Relaxed structures from a DFT study of a free-standing (110) film of 5 cation layers cut from monoclinic (P21/c) Hf0.5Zr0.5O2; Hf and Zr in alternate planes, bare

They can include metastable forms, forms that only their symmetry keeps from distorting, and reference structures, such as a clean host or a free molecule. Many lattices were held, and may come from another functional. Learned potentials proposed many of the starting structures, and made any amorphous part.

A film (5 Hf, 20 O and 5 Zr atoms), relaxed in r2SCAN+rVV10:
30
Lattice="5.2694 0 0 -0.8172 7.2492 0 0 0 22.2" pbc="T T F"
O 1.293 4.257 7.011
Zr 1.979 2.402 7.678
O 3.19 0.421 7.911
O 0.683 0.483 7.85
O 3.73 3.207 7.95
Hf 1.107 6.035 7.899
O -0.242 5.491 9.356
O 2.417 5.564 9.388
Zr 4.589 0.114 9.456
O 1.778 2.839 9.555
Hf 3.725 3.844 9.86
O 4.49 1.996 10.249
O 1.139 0.341 10.747
Zr 1.178 5.766 11.141
Hf 1.011 2.294 11.378
O -0.138 4.093 11.544
O 2.948 6.896 11.476
O 2.486 3.945 11.659
O 2.304 1.75 12.973
O 4.981 1.855 13.081
O 1.164 6.096 13.139
Zr 3.706 3.543 13.39
Hf 3.693 0.137 13.519
O 3.789 5.561 13.748
Zr 1.174 1.958 14.717
O 0.174 3.843 14.822
Hf 0.214 5.909 14.812
O 5.133 0.33 15.11
O 2.767 3.12 15.067
O 2.387 0.192 15.189

A film (5 Hf, 20 O and 5 Zr atoms), relaxed in r2SCAN+rVV10:
30
Lattice="5.2694 0 0 -0.8172 7.2492 0 0 0 22.3" pbc="T T F"
O 1.307 4.499 7.005
Zr 0.801 2.719 7.834
O 0.674 0.62 7.913
O 3.349 0.279 8.031
Hf 1.106 6.21 8
O 4.274 3.31 8.114
O 2.344 5.539 9.549
O -0.29 5.582 9.48
Zr 4.516 0.086 9.65
O 1.767 2.906 9.562
Hf 3.685 3.893 9.952
O 4.474 2.019 10.358
O 1.161 0.388 10.831
Zr 1.118 5.779 11.247
Hf 1.002 2.326 11.441
O -0.203 4.124 11.619
O 2.926 6.907 11.601
O 2.427 3.948 11.769
O 2.278 1.762 13.066
O 4.961 1.88 13.164
O 1.126 6.115 13.247
Zr 3.67 3.553 13.485
Hf 3.657 0.16 13.637
O 3.748 5.576 13.856
Zr 1.137 1.978 14.803
O 0.142 3.86 14.92
Hf 0.174 5.924 14.916
O 5.095 0.355 15.209
O 2.737 3.13 15.161
O 2.346 0.212 15.295

A film (5 Hf, 20 O and 5 Zr atoms), relaxed in r2SCAN+rVV10:
30
Lattice="5.2694 0 0 -0.8172 7.2492 0 0 0 22.1" pbc="T T F"
O 0.496 1.992 7.046
O 3.261 2.113 6.978
O 2.108 6.418 7.109
Zr 4.6 3.687 7.331
O -0.573 5.783 7.366
Hf 4.472 0.372 7.475
O 1.047 4.036 8.397
Zr 1.941 2.202 8.641
Hf 1.119 6.039 8.765
O 3.684 3.49 9.032
O 0.667 0.465 9.071
O 3.333 0.564 9.182
O 2.34 5.609 10.486
O -0.309 5.476 10.604
O 1.892 2.693 10.703
Zr 4.626 0.047 10.779
Hf 3.636 3.839 11.022
O 4.527 2.02 11.399
O 1.175 0.363 11.899
Zr 1.086 5.748 12.319
O 3.077 6.729 12.61
Hf 1.049 2.235 12.669
O 2.408 3.998 12.77
O -0.21 4.067 12.797
O 2.455 1.884 14.217
O 1.099 6.391 14.207
O 4.963 1.809 14.285
Zr 3.715 3.55 14.284
Hf 2.858 7.226 14.448
O 3.531 5.376 15.122
